Relaxed structures from a DFT study of these cases:
- butanethiol adsorbed on α-cristobalite SiO2(101) with 4.9 OCH3 per nm²
- the reaction OMe* + BuSH → SBu* + MeOH (BuSH = butanethiol) on α-cristobalite SiO2(101) with 4.9 OCH3 per nm²
- the reaction BuSH → SBu* + H* (by S-H scission, opening one of the surface's Si-O bonds; BuSH = butanethiol) on α-cristobalite SiO2(101) with 4.9 OCH3 per nm²

They can include metastable forms and reference structures, such as a clean host or a free molecule. Learned potentials proposed many of the starting structures, and made any amorphous part.

A slab (C12H42O64SSi32), relaxed in r2SCAN+rVV10 with the first 40 atoms held:
151
Lattice="12.8567 0 0 -2.0524 12.6918 0 0 0 30" pbc="T T F"
H 7.08 2.814 6
H 3.353 5.987 6
H -0.375 9.16 6
H 8.755 12.333 6
H 1.73 0.184 6.474
H 10.859 3.357 6.474
H 7.132 6.53 6.474
H 3.405 9.703 6.474
O 5.86 1.102 7.332
O 2.133 4.275 7.332
O 11.262 7.448 7.332
O 7.535 10.621 7.332
Si 6.589 2.542 7.355
Si 2.862 5.715 7.355
Si -0.866 8.888 7.355
Si 8.264 12.061 7.355
Si 2.254 0.294 7.843
O 9.266 0.518 7.774
Si 11.383 3.467 7.843
O 5.539 3.691 7.774
Si 7.656 6.64 7.843
O 1.812 6.864 7.774
Si 3.929 9.813 7.843
O 10.942 10.037 7.774
O 0 2.816 7.898
O 9.129 5.989 7.898
O 5.402 9.162 7.898
O 1.675 12.335 7.898
Si 5.232 0.017 8.345
O 2.383 1.84 8.29
Si 1.505 3.19 8.345
O 11.512 5.013 8.29
Si 10.634 6.363 8.345
O 7.785 8.186 8.29
Si 6.907 9.536 8.345
O 4.058 11.358 8.29
O 7.806 2.577 8.414
O 4.078 5.75 8.414
O 0.351 8.923 8.414
O 9.48 12.096 8.414
Si 9.106 1.719 8.846
Si 5.374 4.892 8.84
Si 1.65 8.065 8.847
Si 10.775 11.236 8.839
O 10.407 2.677 8.865
O 6.681 5.843 8.867
O 2.952 9.023 8.865
O -0.775 12.188 8.868
O 5.269 0.641 9.84
O 1.53 3.82 9.833
O 10.689 6.996 9.829
O 6.936 10.172 9.835
O 8.931 1.126 10.335
O 5.148 4.287 10.317
O 1.471 7.472 10.337
O 10.539 10.614 10.307
Si 4.729 0.364 11.336
Si 0.995 3.556 11.332
O 9.408 5.288 11.319
Si 10.139 6.728 11.319
O 5.646 8.454 11.299
Si 6.397 9.885 11.33
O 1.919 11.628 11.324
O 0.251 2.124 11.351
O 9.091 7.886 11.711
Si 9.548 1.292 11.821
O 3.696 1.522 11.775
O 7.276 3.764 11.796
Si 5.807 4.431 11.781
O -0.036 4.717 11.76
Si 2.087 7.624 11.825
O -0.201 10.08 11.795
Si -1.668 10.76 11.775
O 5.356 11.036 11.78
O 11.018 0.636 11.916
O 3.561 6.976 11.913
O 5.958 5.981 12.211
O -1.495 12.315 12.171
Si 12.543 0.976 12.336
O 9.668 2.844 12.251
Si 8.763 4.181 12.29
Si 5.086 7.338 12.321
O 2.2 9.18 12.261
Si 1.28 10.509 12.285
O 5.941 0.381 12.406
O 2.236 3.61 12.368
O 11.347 6.781 12.39
O 7.615 9.92 12.392
O 8.558 0.529 12.837
Si 3.517 2.747 12.821
O 4.856 3.662 12.835
Si -0.218 5.92 12.833
O 1.108 6.852 12.847
Si 8.914 9.06 12.814
O 10.235 10.006 12.836
Si 5.216 12.252 12.842
O 8.713 4.805 13.785
O 5.204 7.939 13.817
O 1.231 11.138 13.782
O -0.185 1.484 13.868
H 3.861 10.111 14.194
O 3.225 2.251 14.331
O -0.49 5.397 14.335
O 8.645 8.481 14.292
O 5.135 11.761 14.376
H 1.371 0.365 14.675
H 4.226 0.48 14.739
H 6.927 4.261 14.701
H -0.366 10.212 14.747
H 8.238 3.062 14.833
H 0.544 3.654 14.794
C 8.007 4.132 14.823
H 9.807 6.826 14.777
C 0.351 0.672 14.913
H 6.635 6.853 14.852
C 0.704 10.402 14.881
C 4.227 10.819 14.939
H 1.487 5.155 14.965
C 5.607 7.202 14.968
H 1.225 9.447 15.002
C 4.164 1.508 15.103
H 5.159 1.962 15.062
C 0.5 4.702 15.095
H 4.944 6.348 15.139
C 9.627 7.849 15.112
H 10.567 8.406 15.094
H 7.277 10.758 15.135
H 10.533 12.48 15.08
H 3.382 11.347 15.383
H 10.038 0.683 15.531
H 10.679 3.155 15.74
H 4.764 10.266 15.711
H 0.362 1.275 15.821
H 8.314 4.566 15.775
H 5.561 7.875 15.823
H 0.843 11 15.783
H 3.818 1.508 16.136
H 0.214 4.766 16.145
H 9.243 7.843 16.132
S 7.634 10.536 16.411
C 10.055 0.602 16.625
H 6.066 12.328 16.747
C 10.637 3.047 16.827
H 11.085 0.357 16.9
H 8.65 2.201 16.956
C 7.098 12.152 17.056
C 9.675 1.942 17.244
H 11.65 2.817 17.17
H 10.358 4.014 17.25
H 7.108 12.042 18.143
H 9.668 1.849 18.336
